Relaxed structures from a DFT study of F on O's site in Si2N2O (Cmc21)

They can include metastable forms, forms that only their symmetry keeps from distorting, and reference structures, such as a clean host or a free molecule. Many lattices were held, and may come from another functional. Learned potentials proposed many of the starting structures, and made any amorphous part.

A supercell with the defect (1 F, 32 N, 15 O and 32 Si atoms, charge -1), relaxed in r2SCAN:
80
Lattice="8.8847 5.501 0 4.4423 -8.2515 4.8559 4.4423 2.7505 -9.7118" pbc="T T T"
Si 7.27 -0.845 -7.314
Si 6.012 1.925 -7.286
Si 11.749 1.934 -7.329
Si 10.491 4.66 -7.312
O 8.906 4.346 -7.071
O 4.436 1.621 -7.021
N 6.929 0.67 -6.537
N 10.815 0.689 -6.546
N 6.403 3.432 -6.533
N 11.39 3.425 -6.519
N 15.254 3.421 -6.52
N 10.83 6.18 -6.53
Si 11.778 -1.928 -4.86
Si 7.307 0.816 -4.862
Si 10.461 0.824 -4.869
Si 16.185 0.831 -4.85
Si 6.019 3.575 -4.86
Si 10.46 6.331 -4.859
Si 6.006 -1.928 -4.847
Si 11.75 3.567 -4.85
O 8.878 -4.33 -4.626
O 13.359 -1.662 -4.593
O 8.883 1.133 -4.626
O 13.321 3.901 -4.595
N 6.365 -3.436 -4.087
N 11.378 -3.432 -4.103
N 6.934 -0.688 -4.102
N 10.851 -0.683 -4.108
N 15.821 -0.671 -4.096
N 6.387 2.065 -4.11
N 11.367 2.063 -4.088
N 10.84 4.825 -4.103
Si 5.971 -3.568 -2.411
Si 11.774 -3.576 -2.434
Si 7.317 -0.826 -2.42
Si 10.443 -0.842 -2.436
Si 16.186 -0.82 -2.425
Si 6.06 1.909 -2.416
Si 11.698 1.902 -2.399
Si 10.46 4.686 -2.432
O 8.882 -1.251 -2.226
O 4.473 1.571 -2.183
O 13.283 1.575 -2.165
O 8.88 4.428 -2.236
N 6.917 -4.81 -1.67
N 11.402 -2.064 -1.68
N 6.342 -2.046 -1.677
N 1.964 0.689 -1.672
N 7.052 0.702 -1.694
N 10.733 0.672 -1.663
N 11.362 3.432 -1.674
N 6.349 3.453 -1.696
F 8.57 2.485 -0.528
Si 7.718 1.013 -0.061
Si 7.308 -4.657 -0.002
Si 2.82 -1.961 0.008
Si 6.024 -1.858 0.013
Si 11.751 -1.911 0.001
Si 1.568 0.83 -0.004
Si 10.191 0.779 0.019
Si 6.065 3.543 0.004
O 8.887 -4.345 0.222
O 13.33 -1.588 0.247
O 4.409 -1.668 0.273
N 6.398 -3.408 0.746
N 11.382 -3.431 0.744
N 6.993 -0.63 0.718
N 6.95 -6.177 0.755
N 1.931 -0.678 0.753
N 10.805 -0.702 0.764
N 11.222 2.046 0.753
N 6.497 2.055 0.766
Si 7.343 -6.328 2.426
Si 6.004 -3.573 2.409
Si 11.74 -3.57 2.422
Si 10.438 -0.841 2.431
O 4.419 -3.912 2.607
O 8.871 -1.161 2.704
N 6.951 -4.812 3.175
N 11.367 -2.068 3.192

A supercell with the defect (1 F, 32 N, 15 O and 32 Si atoms, charge -1), relaxed in HSE06:
80
Lattice="8.8847 5.501 0 4.4423 -8.2515 4.8559 4.4423 2.7505 -9.7118" pbc="T T T"
Si 7.269 -0.843 -7.313
Si 6.015 1.926 -7.284
Si 11.748 1.938 -7.329
Si 10.491 4.662 -7.31
O 8.904 4.364 -7.081
O 4.437 1.638 -7.034
N 6.919 0.667 -6.532
N 10.827 0.687 -6.542
N 6.414 3.429 -6.528
N 11.377 3.422 -6.514
N 15.268 3.418 -6.516
N 10.841 6.177 -6.525
Si 11.775 -1.93 -4.859
Si 7.305 0.814 -4.86
Si 10.463 0.823 -4.868
Si 6.022 3.573 -4.858
Si 10.461 6.329 -4.857
Si 6.01 -1.931 -4.847
Si 16.183 0.828 -4.849
Si 11.748 3.565 -4.849
O 8.879 -4.352 -4.633
O 13.357 -1.677 -4.603
O 8.883 1.114 -4.637
O 13.321 3.881 -4.606
N 6.378 -3.433 -4.083
N 11.366 -3.428 -4.098
N 6.922 -0.684 -4.096
N 10.861 -0.678 -4.103
N 15.809 -0.669 -4.091
N 6.399 2.068 -4.105
N 11.354 2.067 -4.084
N 10.851 4.828 -4.098
Si 5.975 -3.567 -2.411
Si 11.77 -3.574 -2.432
Si 7.314 -0.824 -2.418
Si 10.445 -0.838 -2.435
Si 16.184 -0.819 -2.424
Si 6.059 1.911 -2.416
Si 11.697 1.904 -2.398
Si 10.461 4.686 -2.43
O 8.882 -1.23 -2.235
O 4.47 1.588 -2.197
O 13.284 1.591 -2.179
O 8.88 4.439 -2.247
N 6.906 -4.814 -1.666
N 6.353 -2.05 -1.673
N 11.389 -2.067 -1.675
N 1.973 0.686 -1.667
N 7.038 0.698 -1.688
N 10.744 0.671 -1.658
N 11.356 3.43 -1.669
N 6.357 3.45 -1.693
F 8.564 2.468 -0.533
Si 7.71 1.008 -0.06
Si 7.306 -4.66 -0.001
Si 2.823 -1.962 0.01
Si 6.028 -1.859 0.014
Si 11.748 -1.912 0.002
Si 1.572 0.827 -0.002
Si 10.191 0.78 0.02
Si 6.065 3.541 0.006
O 8.887 -4.365 0.212
O 13.329 -1.607 0.236
O 4.413 -1.682 0.265
N 11.37 -3.427 0.749
N 6.987 -0.624 0.721
N 6.936 -6.173 0.759
N 6.411 -3.403 0.751
N 1.946 -0.675 0.758
N 10.814 -0.696 0.767
N 11.216 2.049 0.757
N 6.503 2.057 0.771
Si 7.339 -6.326 2.428
Si 6.007 -3.569 2.41
Si 11.738 -3.569 2.423
Si 10.442 -0.838 2.431
O 4.42 -3.893 2.597
O 8.872 -1.141 2.693
N 6.94 -4.815 3.18
N 11.358 -2.072 3.196

A supercell with the defect (1 F, 32 N, 15 O and 32 Si atoms, charge -1), relaxed in PBEsol:
80
Lattice="8.8847 5.501 0 4.4423 -8.2515 4.8559 4.4423 2.7505 -9.7118" pbc="T T T"
Si 7.267 -0.852 -7.321
Si 6.009 1.921 -7.287
Si 11.749 1.927 -7.333
Si 10.49 4.655 -7.314
O 8.909 4.31 -7.054
O 4.437 1.589 -6.995
N 10.794 0.693 -6.555
N 6.947 0.672 -6.546
N 6.39 3.436 -6.54
N 11.41 3.428 -6.526
N 15.231 3.423 -6.529
N 10.814 6.184 -6.539
Si 11.786 -1.921 -4.863
Si 7.312 0.821 -4.864
Si 10.457 0.83 -4.87
Si 16.189 0.839 -4.854
Si 6.018 3.582 -4.861
Si 11.756 3.573 -4.851
Si 10.456 6.339 -4.862
Si 6.001 -1.923 -4.849
O 8.877 -4.289 -4.61
O 13.366 -1.635 -4.575
O 8.884 1.168 -4.603
O 13.321 3.939 -4.57
N 6.345 -3.44 -4.094
N 11.395 -3.432 -4.11
N 6.953 -0.692 -4.11
N 10.838 -0.683 -4.115
N 15.843 -0.673 -4.104
N 6.372 2.062 -4.117
N 11.384 2.061 -4.095
N 10.825 4.825 -4.112
Si 5.963 -3.575 -2.413
Si 11.78 -3.58 -2.435
Si 7.321 -0.835 -2.422
Si 10.438 -0.846 -2.438
Si 16.192 -0.824 -2.427
Si 6.06 1.901 -2.417
Si 11.699 1.894 -2.399
Si 10.46 4.684 -2.435
O 8.881 -1.29 -2.206
O 4.475 1.545 -2.164
O 8.883 4.401 -2.217
O 13.28 1.538 -2.144
N 6.933 -4.806 -1.679
N 11.421 -2.058 -1.689
N 6.32 -2.043 -1.685
N 1.952 0.695 -1.68
N 7.063 0.698 -1.697
N 10.71 0.676 -1.67
N 11.379 3.435 -1.682
N 6.344 3.452 -1.703
F 8.598 2.474 -0.515
Si 7.712 0.994 -0.054
Si 7.314 -4.649 -0.005
Si 2.816 -1.958 0.007
Si 6.014 -1.853 0.01
Si 11.755 -1.899 -0.001
Si 1.564 0.84 -0.007
Si 10.16 0.791 0.014
Si 6.07 3.545 0.002
O 8.89 -4.308 0.243
O 4.402 -1.647 0.299
O 13.331 -1.55 0.268
N 6.968 -6.176 0.746
N 6.385 -3.406 0.737
N 11.401 -3.43 0.735
N 1.911 -0.677 0.745
N 6.998 -0.624 0.708
N 11.216 2.044 0.745
N 10.787 -0.698 0.752
N 6.49 2.048 0.757
Si 7.35 -6.329 2.424
Si 5.996 -3.578 2.405
Si 11.746 -3.572 2.418
Si 10.429 -0.846 2.423
O 4.414 -3.948 2.615
O 8.866 -1.201 2.715
N 6.966 -4.806 3.168
N 11.38 -2.064 3.184

A supercell with the defect (1 F, 32 N, 15 O and 32 Si atoms, charge -1), relaxed in RPBE:
80
Lattice="8.8847 5.501 0 4.4423 -8.2515 4.8559 4.4423 2.7505 -9.7118" pbc="T T T"
Si 7.269 -0.861 -7.322
Si 6.001 1.912 -7.289
Si 11.755 1.915 -7.334
Si 10.483 4.645 -7.316
O 4.436 1.537 -6.979
O 8.909 4.255 -7.034
N 6.97 0.676 -6.555
N 10.767 0.695 -6.563
N 6.362 3.441 -6.55
N 11.441 3.432 -6.537
N 15.201 3.427 -6.538
N 10.786 6.188 -6.55
Si 11.79 -1.912 -4.865
Si 7.319 0.831 -4.866
Si 10.45 0.84 -4.871
Si 16.195 0.849 -4.855
Si 6.01 3.591 -4.863
Si 11.767 3.581 -4.854
Si 10.453 6.348 -4.865
Si 5.997 -1.913 -4.85
O 8.878 -4.237 -4.596
O 13.363 -1.578 -4.561
O 8.884 1.227 -4.588
O 13.324 3.992 -4.551
N 11.423 -3.437 -4.119
N 6.983 -0.697 -4.12
N 10.808 -0.689 -4.126
N 15.864 -0.674 -4.111
N 6.345 2.058 -4.125
N 11.414 2.056 -4.105
N 15.206 2.058 -4.102
N 10.806 4.821 -4.125
Si 5.959 -3.581 -2.414
Si 11.787 -3.59 -2.437
Si 10.433 -0.857 -2.439
Si 7.33 -0.842 -2.422
Si 16.196 -0.831 -2.428
Si 6.056 1.895 -2.417
Si 11.707 1.885 -2.402
Si 10.458 4.678 -2.442
O 8.883 -1.337 -2.187
O 8.885 4.363 -2.221
O 4.478 1.498 -2.143
O 13.283 1.491 -2.124
N 6.959 -4.8 -1.687
N 11.449 -2.054 -1.699
N 6.298 -2.036 -1.693
N 1.932 0.7 -1.689
N 7.09 0.704 -1.708
N 10.692 0.677 -1.681
N 11.401 3.438 -1.692
N 6.323 3.458 -1.711
F 8.604 2.508 -0.46
Si 7.32 -4.641 -0.006
Si 2.817 -1.951 0.005
Si 11.765 -1.892 -0.004
Si 6.005 -1.848 0.009
Si 1.559 0.849 -0.009
Si 10.155 0.791 0.012
Si 7.716 0.998 -0.049
Si 6.062 3.555 0
O 8.889 -4.255 0.262
O 4.397 -1.6 0.315
O 13.334 -1.501 0.285
N 6.997 -6.182 0.736
N 6.357 -3.413 0.729
N 11.424 -3.435 0.723
N 1.885 -0.68 0.736
N 10.768 -0.708 0.746
N 7.013 -0.634 0.704
N 6.459 2.04 0.745
N 11.231 2.039 0.737
Si 7.358 -6.337 2.422
Si 5.988 -3.587 2.404
Si 11.75 -3.577 2.413
Si 10.421 -0.857 2.422
O 4.411 -4 2.63
O 8.864 -1.258 2.728
N 6.988 -4.802 3.158
N 11.404 -2.058 3.176
